Orthorhombic SrZrSb2O8 from first principles

This crystal was modelled from SrZrAs2O8 (C2/m; itself a constructed crystal) by replacing As by Sb.

We optimised the atoms and lattice with plane-wave HSE06 in our DFT code, keeping the symmetry. For comparison we relaxed it with r2SCAN (our DFT code) and the machine-learned potential SevenNet-l3i5+D3(BJ).

Computing times, on virtual CPUs of a shared AMD EPYC server
Method | k-points | One run
HSE06 (our DFT code) | 4×4×3 | 72 s on 1 CPU
r2SCAN (our DFT code) | 6×6×4 | 56 s on 1 CPU
r2SCAN+rVV10 (our DFT code) | 6×6×4 | 32 s on 1 CPU
TM (VASP) | 6×6×4 | not given
HSE06+BSE (VASP) | 5×5×3 | not given
SevenNet-l3i5+D3(BJ) | n/a | under 1 s on 1 CPU
One run is the wall time to compute the 12-atom cell from scratch, at fixed geometry with those k-points, plus any analysis of its bands, orbitals and charges, which differs between methods. Semilocal runs correct the energies, forces and stresses of HSE06 (our DFT code) for a coarse k-mesh, and a single run's time leaves them out. The time of a method with +BSE in its name includes its semilocal bands and screening, but not the run whose gap it borrows.

An atom moved by 1.0 Å as the cell relaxed, so its bonds may not be those that it was built with. The cell's proportions changed by 45% as it relaxed. Spin-orbit coupling is left out of the properties listed below, though the crystal holds Sb. The HSE06 k-mesh is coarse, which can put its gap about 0.05 eV off.

data_SrZrSb2O8
_symmetry_space_group_name_H-M 'Cmmm'
_symmetry_Int_Tables_number 65
_cell_length_a 6.806
_cell_length_b 7.205
_cell_length_c 6.473
_cell_angle_alpha 90
_cell_angle_beta 90
_cell_angle_gamma 90
loop_
_atom_site_label
_atom_site_fract_x
_atom_site_fract_y
_atom_site_fract_z
O1 0 0.3121 0.5
O2 0 0.3318 0
O3 0.2175 0 0.2822
Sb1 0 0.5 0.2529
Sr1 0 0 0
Zr1 0 0 0.5

Band gap (eV): HSE06 gives 3.16, r2SCAN gives 2.01
Formation energy (eV/atom): HSE06 gives −2.141, r2SCAN gives −2.302, SevenNet-l3i5+D3(BJ) gives −2.171
Volume per atom (Å³): HSE06 gives 13.23, r2SCAN gives 13.33, SevenNet-l3i5+D3(BJ) gives 13.57
Bulk modulus (GPa): HSE06 gives 172, r2SCAN gives 169, SevenNet-l3i5+D3(BJ) gives 156

In HSE06 the gap is direct. Local-orbital PBEsol in the program CP2K disagrees on the band gap, giving 0.69 eV. Excitons were added by the Bethe-Salpeter equation (HSE06+BSE, in VASP), on r2SCAN bands moved rigidly to the gap of HSE06. The equation's k-mesh and limited bands can put its refractive index 5% off, or 10% near the absorption edge. HSE06's gap is often 1 to 3 eV too narrow in a wide-gap crystal, and about 1 eV in a thin film, which puts the excitons too low by as much, and an index up to 15% too high. In HSE06+BSE, the mean refractive index at 589 nm is 2.13.

At 0 K, PBEsol in our DFT code finds no imaginary vibration at the zone centre.